Relaxed crystal structures

AuSnF3 (I4/mmm), relaxed in r2SCAN+rVV10:
{"group": "I4/mmm", "cell": {"a": 3.761, "c": 21.138}, "sites": [["Au", "4e", 0, 0, 0.2365], ["Sn", "4e", 0, 0, 0.1156], ["F", "4e", 0, 0, 0.3395], ["F", "8g", 0, 0.5, 0.07]]}

AuSnF3 (P21/m), relaxed in r2SCAN+rVV10:
{"group": "P2_1/m", "cell": {"a": 5.75, "b": 5.317, "c": 5.121, "beta": 96.02}, "sites": [["Au", "2e", 0.4949, 0.25, 0.4308], ["Sn", "2e", 0.0825, 0.25, 0.22], ["F", "2e", 0.8821, 0.25, 0.548], ["F", "4f", 0.8188, 1.0061, 0.0948]]}

AuSnF3 (P3), relaxed in r2SCAN+rVV10:
{"group": "P3", "cell": {"a": 5.445, "c": 12.885}, "sites": [["Sn", "1a", 0, 0, 0], ["F", "3d", 0.012, 0.4322, 0.0468], ["Sn", "1b", "1/3", "2/3", 0.1436], ["F", "3d", 0.6703, 0.9063, 0.2249], ["Sn", "1c", "2/3", "1/3", 0.3277], ["F", "3d", 0.7375, 0.683, 0.4301], ["Sn", "1a", 0, 0, 0.5269], ["F", "3d", 0.2838, 0.3162, 0.6075], ["Au", "1c", "2/3", "1/3", 0.8076], ["Au", "3d", 0.1673, 0.3339, 0.8038]]}

AuSnF3 (P21), relaxed in r2SCAN+rVV10:
{"group": "P2_1", "cell": {"a": 5.074, "b": 5.773, "c": 42.71, "beta": 83.29}, "sites": [["Sn", "2a", -0.0639, 0, 0.0553], ["Sn", "2a", 0.4856, 0.4904, 0.0375], ["F", "2a", 0.5997, 0.1735, 0.065], ["F", "2a", -0.1456, 0.9872, 0.0119], ["F", "2a", 1.0091, 0.0292, 0.0997], ["F", "2a", 0.2789, 0.8417, 0.0426], ["F", "2a", -0.2248, 0.6935, 0.0635], ["F", "2a", 0.1017, 0.3071, 0.0467], ["Sn", "2a", 0.3942, 0.5, 0.1339], ["Sn", "2a", -0.1552, -0.0098, 0.1518], ["F", "2a", 1.0514, 0.3416, 0.1465], ["F", "2a", 0.3211, 0.5295, 0.0895], ["F", "2a", 0.4754, 0.4868, 0.1773], ["F", "2a", 0.2288, 0.8072, 0.1425], ["F", "2a", 0.7307, 0.6732, 0.1242], ["F", "2a", 0.5551, 0.1935, 0.1258], ["Sn", "2a", 0.265, -0.0025, 0.2449], ["Sn", "2a", 0.8159, 0.4904, 0.2259], ["F", "2a", 0.3414, 0.0208, 0.2891], ["F", "2a", 0.1806, 0.9828, 0.2016], ["F", "2a", 0.932, 0.1784, 0.254], ["F", "2a", 0.6071, 0.8389, 0.2315], ["F", "2a", 0.0999, 0.6914, 0.253], ["F", "2a", 0.4355, 0.3027, 0.2356], ["Sn", "2a", 0.7101, 0.4941, 0.3225], ["Sn", "2a", 0.1518, -0.0051, 0.3427], ["F", "2a", 0.8177, 0.4439, 0.3641], ["F", "2a", 0.6382, 0.5347, 0.2786], ["F", "2a", 0.3672, 0.3349, 0.3353], ["F", "2a", 0.0386, 0.6819, 0.3144], ["F", "2a", 0.5373, 0.7928, 0.3369], ["F", "2a", 0.8719, 0.1842, 0.3138], ["Au", "2a", 0.0912, 0.4855, 0.4177], ["Au", "2a", 0.0844, 0.9836, 0.4135], ["Au", "2a", 0.5771, 0.2291, 0.4176], ["Au", "2a", 0.5823, 0.7361, 0.4173], ["Au", "2a", 0.3635, 0.4846, 0.4732], ["Au", "2a", 0.3543, 0.984, 0.4727], ["Au", "2a", 0.8629, 0.2327, 0.472], ["Au", "2a", 0.8628, 0.7365, 0.4721]]}

SnF3 (P21/m), relaxed in r2SCAN+rVV10:
{"group": "P2_1/m", "cell": {"a": 5.64, "b": 6.097, "c": 7.771, "beta": 107.5}, "sites": [["Sn", "2e", 0.1316, 0.25, 0.1869], ["Sn", "2e", 0.3572, 0.25, 0.7389], ["F", "2e", 0.19, 0.25, 0.4727], ["F", "2e", 0.5187, 0.25, 0.997], ["F", "4f", 0.1138, 0.0263, 0.7589], ["F", "4f", 0.4182, 0.5184, 0.2998]]}

AuSnF3 (P-1), relaxed in r2SCAN+rVV10:
{"group": "P-1", "cell": {"a": 4.965, "b": 5.83, "c": 41.56, "alpha": 89.63, "beta": 85.89, "gamma": 91.09}, "sites": [["Sn", "2i", 0.5112, 0.2761, 0.0365], ["Sn", "2i", 0.9624, 0.7708, 0.0548], ["F", "2i", 0.3441, 0.223, 0.0874], ["F", "2i", 0.1605, 0.2017, -0.0114], ["F", "2i", 0.628, 0.5949, 0.0673], ["F", "2i", -0.1833, 0.0756, 0.0649], ["F", "2i", 1.1234, 0.4717, 0.0428], ["F", "2i", 0.311, -0.0765, 0.04], ["Sn", "2i", 0.9205, 0.6883, 0.1499], ["Sn", "2i", 0.4692, 0.1932, 0.1316], ["F", "2i", 1.1207, 1.0406, 0.1464], ["F", "2i", 0.6147, 0.8884, 0.1214], ["F", "2i", 0.8037, 0.3691, 0.119], ["F", "2i", 0.3084, 0.4922, 0.1437], ["F", "2i", 0.5925, 0.1645, 0.1749], ["F", "2i", 0.0873, 0.7412, 0.0989], ["Sn", "2i", 0.3901, 0.7336, 0.2415], ["Sn", "2i", 0.9389, 0.2389, 0.2225], ["F", "2i", 0.5178, 0.7011, 0.2853], ["F", "2i", 0.2669, 0.7635, 0.1981], ["F", "2i", 0.7376, 0.8881, 0.2265], ["F", "2i", 0.2416, 0.0383, 0.2516], ["F", "2i", 1.0558, 0.5553, 0.2534], ["F", "2i", 0.5523, 0.4356, 0.2287], ["Sn", "2i", 0.8951, 0.1527, 0.3174], ["Sn", "2i", 0.3398, 0.6482, 0.3371], ["F", "2i", 1.0388, 0.1093, 0.3591], ["F", "2i", 0.7662, 0.1877, 0.2738], ["F", "2i", 0.7327, 0.4491, 0.3321], ["F", "2i", 0.5551, 0.9921, 0.3335], ["F", "2i", 0.2276, 0.3361, 0.3056], ["F", "2i", 0.0435, 0.8459, 0.3071], ["Au", "2i", 0.2997, 0.6316, 0.4108], ["Au", "2i", 0.3041, 0.1329, 0.4152], ["Au", "2i", 0.7974, 0.3858, 0.4144], ["Au", "2i", 0.7954, 0.8779, 0.4147], ["Au", "2i", 0.5961, 0.6273, 0.4718], ["Au", "2i", 0.6026, 0.1268, 0.4719], ["Au", "2i", 0.0993, 0.3792, 0.4714], ["Au", "2i", 0.1004, 0.8748, 0.4714]]}

AuSnF3 (P-1), relaxed in r2SCAN+rVV10:
{"group": "P-1", "cell": {"a": 5.064, "b": 5.798, "c": 40.61, "alpha": 91.08, "beta": 86.36, "gamma": 90.63}, "sites": [["Sn", "2i", 0.5084, 0.2821, 0.0386], ["Sn", "2i", 0.963, 0.7811, 0.0557], ["F", "2i", 0.3541, 0.2444, 0.0905], ["F", "2i", 0.1621, 0.1961, 0.9884], ["F", "2i", 0.6363, 0.608, 0.0688], ["F", "2i", 0.8182, 0.0884, 0.0669], ["F", "2i", 0.1255, 0.479, 0.0438], ["F", "2i", 0.3056, 0.9314, 0.042], ["Sn", "2i", 0.9237, 0.7126, 0.1523], ["Sn", "2i", 0.4699, 0.2194, 0.1365], ["F", "2i", 0.1308, 0.0624, 0.1487], ["F", "2i", 0.6218, 0.9147, 0.1247], ["F", "2i", 0.7999, 0.3905, 0.1233], ["F", "2i", 0.3145, 0.5268, 0.1473], ["F", "2i", 0.5939, 0.1968, 0.1807], ["F", "2i", 0.0841, 0.752, 0.1011], ["Sn", "2i", 0.3693, 0.7959, 0.2473], ["Sn", "2i", 0.8845, 0.2932, 0.2461], ["F", "2i", 0.4707, 0.7731, 0.293], ["F", "2i", 0.2553, 0.8241, 0.2039], ["F", "2i", 0.72, 0.9725, 0.2371], ["F", "2i", 0.2098, 0.1107, 0.2596], ["F", "2i", 0.0374, 0.6095, 0.2616], ["F", "2i", 0.5585, 0.4874, 0.2382], ["F", "2i", 0.0722, 0.3548, 0.2052], ["Sn", "2i", 0.8717, 0.2429, 0.346], ["Sn", "2i", 0.3277, 0.7267, 0.3457], ["F", "2i", 0.7559, 0.2477, 0.2924], ["F", "2i", 0.6995, 0.5713, 0.3369], ["F", "2i", 0.5088, 1.0602, 0.3429], ["F", "2i", 0.1884, 0.4252, 0.32], ["F", "2i", 0.0368, 0.9371, 0.3239], ["Au", "2i", 0.2963, 0.6258, 0.4106], ["Au", "2i", 0.2957, 0.1238, 0.414], ["Au", "2i", 0.7983, 0.3602, 0.4113], ["Au", "2i", 0.797, 0.8653, 0.4133], ["Au", "2i", 0.5974, 0.617, 0.4697], ["Au", "2i", 0.5973, 0.1243, 0.4718], ["Au", "2i", 0.0993, 0.3779, 0.4707], ["Au", "2i", 0.097, 0.8713, 0.4715]]}

AuSnF3 (P-1), relaxed in r2SCAN+rVV10:
{"group": "P-1", "cell": {"a": 5.479, "b": 5.633, "c": 41.049, "alpha": 89.3, "beta": 87.62, "gamma": 90.79}, "sites": [["Sn", "2i", 0.5064, 0.2798, 0.0382], ["Sn", "2i", 0.9793, 0.7696, 0.0541], ["F", "2i", 0.4032, 0.2168, 0.0894], ["F", "2i", 0.1253, 0.2313, 0.9904], ["F", "2i", 0.6733, 0.5926, 0.0665], ["F", "2i", 0.8219, 0.0761, 0.0624], ["F", "2i", 0.153, 0.4657, 0.0484], ["F", "2i", 0.2959, 0.9287, 0.0411], ["Sn", "2i", 0.9854, 0.6995, 0.1513], ["Sn", "2i", 0.5122, 0.2084, 0.1352], ["F", "2i", 0.1953, 0.0499, 0.1482], ["F", "2i", 0.6682, 0.9017, 0.1267], ["F", "2i", 0.8181, 0.385, 0.1228], ["F", "2i", 0.3393, 0.5125, 0.1415], ["F", "2i", 0.6186, 0.205, 0.1796], ["F", "2i", 0.0879, 0.7622, 0.0999], ["Sn", "2i", 0.4471, 0.7424, 0.2449], ["Sn", "2i", 0.9728, 0.2517, 0.2277], ["F", "2i", 0.5645, 0.7255, 0.2902], ["F", "2i", 0.3425, 0.7502, 0.2003], ["F", "2i", 0.7627, 0.9038, 0.2316], ["F", "2i", 0.2873, 0.0479, 0.2535], ["F", "2i", 0.1402, 0.5637, 0.2562], ["F", "2i", 0.6208, 0.4394, 0.2372], ["Sn", "2i", 0.9833, 0.1702, 0.324], ["Sn", "2i", 0.445, 0.6621, 0.3425], ["F", "2i", 0.1303, 0.1487, 0.3661], ["F", "2i", 0.86, 0.1945, 0.2794], ["F", "2i", 0.8064, 0.4668, 0.3359], ["F", "2i", 0.6798, 0.9984, 0.3399], ["F", "2i", 0.283, 0.3591, 0.3117], ["F", "2i", 0.1376, 0.8616, 0.3147], ["Au", "2i", 0.4021, 0.6365, 0.4169], ["Au", "2i", 0.3994, 0.1354, 0.4215], ["Au", "2i", 0.8998, 0.6307, 0.4199], ["Au", "2i", 0.8936, 0.1295, 0.4222], ["Au", "2i", 0.1345, 0.3804, 0.4731], ["Au", "2i", 0.1331, 0.8759, 0.4734], ["Au", "2i", 0.6331, 0.3792, 0.4736], ["Au", "2i", 0.6316, 0.8747, 0.4735]]}

AuSnF3 (P3), relaxed in r2SCAN+rVV10:
{"group": "P3", "cell": {"a": 5.627, "c": 47.299}, "sites": [["Sn", "1a", 0, 0, 0.004], ["F", "3d", 0.0144, 0.4361, 0.019], ["Sn", "1b", "1/3", "2/3", 0.0436], ["F", "3d", 0.6525, 0.8981, 0.0676], ["Sn", "1c", "2/3", "1/3", 0.0861], ["F", "3d", 0.7708, 0.671, 0.1175], ["Sn", "1a", 0, 0, 0.1412], ["F", "3d", 0.2335, 0.3326, 0.1636], ["Sn", "1b", "1/3", "2/3", 0.1969], ["F", "3d", 0.3516, 0.0988, 0.2124], ["Sn", "1c", "2/3", "1/3", 0.2371], ["F", "3d", 0.9858, 0.5672, 0.2609], ["Sn", "1a", 0, 0, 0.2797], ["F", "3d", 0.1037, 0.3382, 0.3111], ["Sn", "1b", "1/3", "2/3", 0.3349], ["F", "3d", 0.5671, 0.9992, 0.3572], ["Sn", "1c", "2/3", "1/3", 0.3906], ["F", "3d", 0.6849, 0.7655, 0.406], ["Sn", "1a", 0, 0, 0.4307], ["F", "3d", 0.3191, 0.234, 0.4546], ["Sn", "1b", "1/3", "2/3", 0.4734], ["F", "3d", 0.4369, 0.0049, 0.5048], ["Sn", "1c", "2/3", "1/3", 0.5285], ["F", "3d", 0.9006, 0.6657, 0.5509], ["Sn", "1a", 0, 0, 0.5843], ["F", "3d", 0.0184, 0.4316, 0.5998], ["Sn", "1b", "1/3", "2/3", 0.6245], ["F", "3d", 0.6523, 0.9027, 0.6483], ["Sn", "1c", "2/3", "1/3", 0.6674], ["F", "3d", 0.7597, 0.673, 0.6984], ["Sn", "1a", 0, 0, 0.7219], ["F", "3d", 0.2457, 0.3134, 0.746], ["Au", "1c", "2/3", "1/3", 0.7953], ["Au", "3d", 0.1659, 0.3343, 0.7958], ["Au", "1a", 0, 0, 0.8469], ["Au", "3d", 0.4986, -0.0003, 0.8472], ["Au", "1b", "1/3", "2/3", 0.8994], ["Au", "3d", 0.8335, 0.6666, 0.8988], ["Au", "1c", "2/3", "1/3", 0.9529], ["Au", "3d", 0.1683, 0.3348, 0.9531]]}

AuSnF3 (P21/m), relaxed in r2SCAN+rVV10:
{"group": "P2_1/m", "cell": {"a": 4.798, "b": 5.571, "c": 22.647, "beta": 96.83}, "sites": [["Au", "2e", 0.3637, 0.25, 0.5634], ["Au", "2e", 0.6382, 0.25, 0.4406], ["Au", "4f", 0.1394, 0.0006, 0.4416], ["Sn", "2e", 0.4499, 0.25, 0.7014], ["Sn", "2e", 0.6097, 0.25, 0.867], ["Sn", "2e", 0.8458, 0.25, 0.0537], ["Sn", "2e", 1.0427, 0.25, 0.2545], ["F", "2a", 0, 0, 0], ["F", "2e", 0.2158, 0.25, 0.0987], ["F", "2e", 0.3891, 0.25, 0.3103], ["F", "2e", 0.3219, 0.25, 0.7884], ["F", "2e", 0.5173, 0.25, 0.997], ["F", "2e", 0.6873, 0.25, 0.2068], ["F", "4f", 0.2076, 0.5121, 0.212], ["F", "4f", 0.0934, 0.0028, 0.6913], ["F", "4f", 0.2604, 0.0105, 0.895]]}
